Relaxed structures: C2/m NbAs2(20-1) on C2/m TaAs2(20-1)

2 cells of NbAs2(20-1) on 2 of TaAs2(20-1), with [1-12] along [010]; the film is strained by +3.0% and −3.7% in the plane and +0.7% along its normal. The learned potential PET-MAD placed the film on the substrate, for up to three pairs of terminations. DFT then relaxed up to 6 Å on each side of the interface, with the rest of the substrate held and the rest of the film rigid, and the same atoms of each slab alone.

The interface (48 As, 12 Nb and 12 Ta atoms), relaxed in r2SCAN+rVV10:
72
Lattice="-6.8122 0 0 -1.7031 -6.8015 0 0 0 40.32" pbc="T T F"
As -5.108 -0.664 7.227
As -1.702 -0.664 7.227
As -5.108 -4.424 7.431
As -1.702 -4.424 7.431
Ta -6.815 -2.541 8.113
Ta -3.409 -2.541 8.113
Ta -5.11 -6.531 9.146
Ta -1.704 -6.531 9.146
As -6.814 -4.592 9.749
As -3.408 -4.592 9.749
As -5.108 -1.692 10.01
As -1.702 -1.692 10.01
As -5.109 -6.798 11.872
As -1.703 -6.798 11.872
As -6.812 -3.907 12.092
As -3.406 -3.907 12.092
Ta -5.109 -1.956 12.692
Ta -1.703 -1.956 12.692
Ta -6.812 -5.959 13.794
Ta -3.406 -5.959 13.794
As -5.109 -4.008 14.394
As -1.703 -4.008 14.394
As -6.81 -1.113 14.61
As -3.41 -1.113 14.612
As -6.819 -6.224 16.508
As -3.385 -6.221 16.517
As -1.692 -3.334 16.731
As -5.118 -3.371 16.759
Ta -6.785 -1.408 17.313
Ta -3.426 -1.385 17.318
Ta -5.095 -5.434 18.446
Ta -1.72 -5.326 18.454
As -3.453 -3.395 19.033
As -1.64 -0.584 19.116
As -6.755 -3.489 19.193
As -5.176 -0.477 19.242
As -5.043 -5.801 21.174
As -1.839 -5.03 21.192
As -4.12 -2.585 21.312
As -1.05 -1.467 21.367
Nb -6.497 -3.679 21.944
Nb -5.528 -0.342 21.96
Nb -3.777 -4.442 23.111
Nb -2.937 -0.987 23.125
As -2.353 -6.584 23.674
As -1.553 -3.188 23.711
As -6.085 -5.609 23.903
As -5.256 -2.238 23.891
As -4.019 -4.344 25.839
As -3.161 -0.939 25.843
As -1.762 -6.777 26.024
As -0.91 -3.377 26.024
Nb -6.314 -5.551 26.627
Nb -5.462 -2.15 26.627
Nb -3.68 -6.247 27.772
Nb -2.828 -2.846 27.772
As -1.421 -5.025 28.37
As -0.57 -1.624 28.37
As -5.108 -4.056 28.574
As -4.256 -0.656 28.574
As -3.865 -6.181 30.5
As -3.013 -2.781 30.5
As -7.591 -5.212 30.677
As -6.74 -1.812 30.677
Nb -5.336 -3.981 31.278
Nb -4.485 -0.58 31.278
Nb -2.638 -4.69 32.426
Nb -1.786 -1.289 32.426
As -4.891 -5.915 33.147
As -7.245 -3.438 33.066
As -4.04 -2.514 33.147
As -6.393 -0.037 33.066

The strained slab of C2/m NbAs2(20-1) alone (24 As and 12 Nb atoms), relaxed in r2SCAN+rVV10:
36
Lattice="-6.8122 0 0 -1.7031 -6.8015 0 0 0 25.6" pbc="T T F"
As -4.945 -5.905 6.821
As -4.093 -2.504 6.821
As -1.814 -4.979 6.878
As -0.963 -1.578 6.878
Nb -6.404 -3.719 7.573
Nb -5.552 -0.318 7.573
Nb -3.745 -4.409 8.73
Nb -2.894 -1.008 8.73
As -2.336 -6.581 9.272
As -1.484 -3.18 9.272
As -6.056 -5.618 9.473
As -5.205 -2.217 9.473
As -3.971 -4.34 11.444
As -3.12 -0.939 11.444
As -1.714 -6.774 11.628
As -0.863 -3.373 11.628
Nb -6.267 -5.547 12.231
Nb -5.415 -2.147 12.231
Nb -3.632 -6.243 13.375
Nb -2.781 -2.842 13.375
As -1.374 -5.021 13.974
As -0.522 -1.62 13.974
As -5.06 -4.053 14.178
As -4.209 -0.652 14.178
As -3.817 -6.178 16.104
As -2.966 -2.777 16.104
As -7.544 -5.208 16.28
As -6.692 -1.808 16.28
Nb -5.289 -3.977 16.882
Nb -4.437 -0.576 16.882
Nb -2.59 -4.686 18.029
Nb -1.739 -1.285 18.029
As -7.197 -3.434 18.67
As -6.346 -0.033 18.67
As -4.844 -5.911 18.751
As -3.992 -2.51 18.751
